Relaxed structures: amorphous Al0.9Ho0.1O1.5 on GaN

The learned potential PET-MAD made the insulator by melting and quenching. DFT then relaxed each cell, the stacks only partly.

A periodic stack with two interfaces, and hydrogen caps where the channel is cut (Al45Ga120H18Ho5N120O84), relaxed in r2SCAN:
392
Lattice="9.5674 5.5237 0 -9.5674 5.5237 0 0 0 45.9189" pbc="T T T"
Ga -4.74 2.738 0.04
Ga -3.202 5.48 0.018
Ga 6.369 5.532 0.045
Ga -6.349 5.554 0.001
Ga 1.566 2.76 0.07
Ga 4.76 2.781 0.102
Ga 3.178 5.501 0.054
N -7.959 4.642 0.592
N -4.795 4.584 0.643
N -1.594 4.588 0.631
N -3.186 7.349 0.629
N 0.065 7.412 0.58
N 3.213 7.371 0.629
N -1.588 10.119 0.61
N -3.157 1.846 0.669
N -0.012 1.835 0.663
N 3.168 1.852 0.694
N 1.545 4.595 0.661
N 4.792 4.618 0.7
Ga -3.182 1.844 2.607
Ga -0.005 1.838 2.598
Ga 3.183 1.841 2.621
Ga -7.973 4.608 2.557
Ga -4.787 4.602 2.597
Ga -1.592 4.597 2.583
Ga 1.583 4.602 2.6
Ga 4.785 4.609 2.621
Ga -3.186 7.363 2.588
Ga 0.016 7.376 2.557
Ga 3.187 7.371 2.58
Ga -1.591 10.126 2.574
N 0 0 3.237
N -4.784 2.762 3.237
N -1.595 2.762 3.237
N 1.595 2.762 3.237
N 4.784 2.762 3.237
N -6.378 5.524 3.237
N -3.189 5.524 3.237
N 0 5.524 3.237
N 3.189 5.524 3.237
N 6.378 5.524 3.237
N -1.595 8.286 3.237
N 1.595 8.286 3.237
Ga 0 0 5.194
Ga -4.784 2.762 5.194
Ga -1.595 2.762 5.194
Ga 1.595 2.762 5.194
Ga 4.784 2.762 5.194
Ga -6.378 5.524 5.194
Ga -3.189 5.524 5.194
Ga 0 5.524 5.194
Ga 3.189 5.524 5.194
Ga 6.378 5.524 5.194
Ga -1.595 8.286 5.194
Ga 1.595 8.286 5.194
N -3.189 1.841 5.835
N 0 1.841 5.835
N 3.189 1.841 5.835
N -7.973 4.603 5.835
N -4.784 4.603 5.835
N -1.595 4.603 5.835
N 1.595 4.603 5.835
N 4.784 4.603 5.835
N 7.973 4.603 5.835
N -3.189 7.365 5.835
N 0 7.365 5.835
N 3.189 7.365 5.835
Ga -3.189 1.841 7.792
Ga 0 1.841 7.792
Ga 3.189 1.841 7.792
Ga -7.973 4.603 7.792
Ga -4.784 4.603 7.792
Ga -1.595 4.603 7.792
Ga 1.595 4.603 7.792
Ga 4.784 4.603 7.792
Ga 7.973 4.603 7.792
Ga -3.189 7.365 7.792
Ga 0 7.365 7.792
Ga 3.189 7.365 7.792
N 0 0 8.432
N -4.784 2.762 8.432
N -1.595 2.762 8.432
N 1.595 2.762 8.432
N 4.784 2.762 8.432
N -6.378 5.524 8.432
N -3.189 5.524 8.432
N 0 5.524 8.432
N 3.189 5.524 8.432
N 6.378 5.524 8.432
N -1.595 8.286 8.432
N 1.595 8.286 8.432
Ga 0 0 10.389
Ga -4.784 2.762 10.389
Ga -1.595 2.762 10.389
Ga 1.595 2.762 10.389
Ga 4.784 2.762 10.389
Ga -6.378 5.524 10.389
Ga -3.189 5.524 10.389
Ga 0 5.524 10.389
Ga 3.189 5.524 10.389
Ga 6.378 5.524 10.389
Ga -1.595 8.286 10.389
Ga 1.595 8.286 10.389
N -3.189 1.841 11.029
N 0 1.841 11.029
N 3.189 1.841 11.029
N -7.973 4.603 11.029
N -4.784 4.603 11.029
N -1.595 4.603 11.029
N 1.595 4.603 11.029
N 4.784 4.603 11.029
N 7.973 4.603 11.029
N -3.189 7.365 11.029
N 0 7.365 11.029
N 3.189 7.365 11.029
H -3.189 1.841 12.049
H 0 1.841 12.049
H 3.189 1.841 12.049
H -7.973 4.603 12.049
H -1.595 4.603 12.049
H 4.784 4.603 12.049
H -3.189 7.365 12.049
H 0 7.365 12.049
H 3.189 7.365 12.049
H -3.189 1.841 16.009
H 0 1.841 16.009
H 3.189 1.841 16.009
H -7.973 4.603 16.009
H -1.595 4.603 16.009
H 4.784 4.603 16.009
H -3.189 7.365 16.009
H 0 7.365 16.009
H 3.189 7.365 16.009
N -3.189 1.841 17.029
N 0 1.841 17.029
N 3.189 1.841 17.029
N -7.973 4.603 17.029
N -4.784 4.603 17.029
N -1.595 4.603 17.029
N 1.595 4.603 17.029
N 4.784 4.603 17.029
N 7.973 4.603 17.029
N -3.189 7.365 17.029
N 0 7.365 17.029
N 3.189 7.365 17.029
Ga 0 0 17.669
Ga -4.784 2.762 17.669
Ga -1.595 2.762 17.669
Ga 1.595 2.762 17.669
Ga 4.784 2.762 17.669
Ga -6.378 5.524 17.669
Ga -3.189 5.524 17.669
Ga 0 5.524 17.669
Ga 3.189 5.524 17.669
Ga 6.378 5.524 17.669
Ga -1.595 8.286 17.669
Ga 1.595 8.286 17.669
N 0 0 19.626
N -4.784 2.762 19.626
N -1.595 2.762 19.626
N 1.595 2.762 19.626
N 4.784 2.762 19.626
N -6.378 5.524 19.626
N -3.189 5.524 19.626
N 0 5.524 19.626
N 3.189 5.524 19.626
N 6.378 5.524 19.626
N -1.595 8.286 19.626
N 1.595 8.286 19.626
Ga -3.189 1.841 20.266
Ga 0 1.841 20.266
Ga 3.189 1.841 20.266
Ga -7.973 4.603 20.266
Ga -4.784 4.603 20.266
Ga -1.595 4.603 20.266
Ga 1.595 4.603 20.266
Ga 4.784 4.603 20.266
Ga 7.973 4.603 20.266
Ga -3.189 7.365 20.266
Ga 0 7.365 20.266
Ga 3.189 7.365 20.266
N -3.189 1.841 22.223
N 0 1.841 22.223
N 3.189 1.841 22.223
N -7.973 4.603 22.223
N -4.784 4.603 22.223
N -1.595 4.603 22.223
N 1.595 4.603 22.223
N 4.784 4.603 22.223
N 7.973 4.603 22.223
N -3.189 7.365 22.223
N 0 7.365 22.223
N 3.189 7.365 22.223
Ga 0 0 22.863
Ga -4.784 2.762 22.863
Ga -1.595 2.762 22.863
Ga 1.595 2.762 22.863
Ga 4.784 2.762 22.863
Ga -6.378 5.524 22.863
Ga -3.189 5.524 22.863
Ga 0 5.524 22.863
Ga 3.189 5.524 22.863
Ga 6.378 5.524 22.863
Ga -1.595 8.286 22.863
Ga 1.595 8.286 22.863
N 0 0 24.82
N -4.784 2.762 24.82
N -1.595 2.762 24.82
N 1.595 2.762 24.82
N 4.784 2.762 24.82
N -6.378 5.524 24.82
N -3.189 5.524 24.82
N 0 5.524 24.82
N 3.189 5.524 24.82
N 6.378 5.524 24.82
N -1.595 8.286 24.82
N 1.595 8.286 24.82
Ga 3.176 1.841 25.424
Ga -4.776 4.612 25.449
Ga -3.19 7.355 25.438
Ga 6.376 7.365 25.447
Ga 0.008 1.844 25.485
Ga -1.591 4.617 25.489
Ga 1.595 4.599 25.477
Ga 4.791 4.598 25.468
Ga 7.973 4.605 25.477
Ga 0.003 7.364 25.49
Ga 3.187 7.365 25.473
Ga 1.581 10.125 25.475
N 3.129 1.826 27.337
N -3.197 1.845 27.388
N -4.768 4.621 27.381
N 1.624 4.595 27.428
N 4.814 4.565 27.437
N 7.961 4.605 27.431
N -3.206 7.335 27.35
N 3.197 7.354 27.443
N 1.557 10.12 27.423
N 0.008 1.868 27.452
N -1.574 4.642 27.461
N 0.001 7.367 27.462
Ga -4.778 2.782 28.001
Ga -1.6 2.792 27.997
Ga -6.382 5.526 27.958
Ga -4.825 8.205 27.97
Ga -1.647 8.273 28.008
Ga -0.015 0.008 28.137
Ga 1.618 2.759 28.091
Ga 0.048 5.525 28.134
Ga 3.229 5.503 28.051
Ga 6.381 5.531 28.056
Ga -3.198 5.55 28.118
Ga 1.59 8.283 28.098
O -4.942 7.49 29.652
O -1.938 2.761 29.85
O -6.539 5.42 29.802
O -1.914 7.99 29.798
O -0.367 0.25 29.901
O -4.833 3.14 29.858
O 3.385 5.259 29.895
O 0.472 5.539 29.941
O 6.31 5.847 29.941
O 1.972 2.851 29.982
O -3.152 5.443 30.01
O 1.735 8.359 29.96
Al -1.73 1.102 30.533
Al -6.432 3.773 30.49
Al -3.26 3.756 30.573
Al 1.842 4.595 30.626
Al -3.434 7.469 30.641
Al -6.504 7.031 30.704
Al 4.889 5.285 30.923
Ho -0.217 7.554 31.156
O 5.371 3.666 31.378
O -7.67 6.168 31.98
O -5.337 6.955 32.147
O -1.163 1.22 32.219
O -3.147 3.095 32.211
O -5.966 3.921 32.172
O 4.525 6.415 32.215
O -2.673 7.327 32.237
O -0.036 9.409 32.238
O 1.895 4.796 32.31
Al -9.297 5.62 32.39
Al -6.217 5.575 32.934
Al -4.21 8.288 32.94
Al -4.787 2.804 33.063
O -0.296 6.843 33.171
Al -1.753 2.52 33.315
Al 4.28 5.648 33.859
Al -1.995 6.975 33.916
O -0.515 3.58 34.023
O 5.355 4.267 33.981
Al -0.027 9.036 34.037
Ho 0.88 5.267 34.056
O -9.273 5.371 34.194
O -4.551 4.118 34.299
O 4.601 7.229 34.482
O -3.811 7.434 34.466
O -6.454 5.859 34.598
O 1.464 8.435 34.69
O -1.615 8.584 34.678
O -2.54 2.407 34.873
O 2.924 5.209 34.938
O -2.04 5.554 34.947
Al -8.028 5.803 35.331
Al -1.679 3.903 35.507
Al -3.302 9.037 35.485
Al -4.206 2.87 35.599
Ho -4.418 5.763 35.709
Al 2.224 8.593 36.217
O 1.555 1.684 36.312
O 4.504 3.432 36.546
O 6.812 4.83 36.502
Al 3.38 4.744 36.574
O -3.185 4.005 36.669
O 3.958 8.53 36.729
O -7.82 4.717 36.783
O -0.8 3.333 37.015
O -3.166 7.417 37.005
O -0.339 6.145 37.175
O 1.93 7.25 37.275
Al 0.833 2.819 37.358
O 1.824 4.328 37.386
O 4.415 5.904 37.521
O -5.619 6.461 37.596
Al -1.851 6.602 37.733
Al 6.191 5.775 37.752
Al -4.655 7.876 37.841
Al -7.317 6.057 37.867
Al 1.107 5.867 38.147
Al 3.513 7.338 38.143
Al -2.214 3.506 38.174
O -3.11 1.924 38.425
O 1.051 1.628 38.732
O -2.409 5.203 38.869
O 6.972 5.208 39.322
O 2.474 6.211 39.332
O -1.652 7.591 39.316
O 5.169 2.988 39.541
O 0.132 5.158 39.641
O 3.737 8.322 39.602
O -1.215 2.796 39.723
O -6.947 5.522 39.659
Al -2.511 9.048 39.89
Al -2.354 1.414 40.016
Al -1.376 5.982 40.085
O 2.063 3.15 40.3
Al 0.283 3.551 40.336
Al 1.794 1.327 40.471
Al -6.328 4.16 40.5
Al 3.784 3.145 40.729
Al 2.497 7.188 40.746
O 1.806 8.817 41.233
O -1.786 9.336 41.479
O 0.58 0.843 41.677
O 6.793 6.971 41.681
O 4.281 4.38 41.834
O -1.178 6 41.802
O -6.219 7.226 41.777
O 1.662 5.89 41.882
O -5.365 4.399 42.018
O 0.091 3.494 42.124
O 3.776 7.142 42.058
O -3.542 7.06 42.312
Ho 0.189 9.724 42.448
Al 0.235 5.195 42.581
Al 3.248 5.567 42.624
Ho 6.14 3.759 42.95
Al -4.595 5.756 42.92
Al 0.028 1.872 43.142
Al 3.598 8.551 43.09
Al -2.027 6.54 43.278
Al 6.482 7.244 43.343
Al 3.125 2.035 43.513
O -0.05 0.156 44.023
O -1.549 2.392 44.041
O -1.703 8.182 44.036
O 2.069 8.715 43.998
O 1.522 2.436 44.109
O -4.497 2.685 44.083
O -3.208 5.408 44.081
O 6.256 5.637 44.114
O -0.427 5.712 44.113
O -5.979 5.931 44.104
O 4.48 2.919 44.21
O 2.881 5.36 44.24
Ga 1.688 8.337 45.796
Ga -0.005 0.021 45.86
Ga -1.574 2.747 45.9
Ga -0.01 5.552 45.903
Ga -1.574 8.276 45.905
